Relaxed crystal structures

Sr2NiCoO6 (P-3m1), relaxed in r2SCAN+U:
{"group": "P-3m1", "cell": {"a": 5.395, "c": 4.711}, "sites": [["Sr", "2d", "1/3", "2/3", 0.7394], ["Co", "1a", 0, 0, 0], ["Ni", "1b", 0, 0, 0.5], ["O", "6i", 0.1548, 0.8452, 0.251]]}
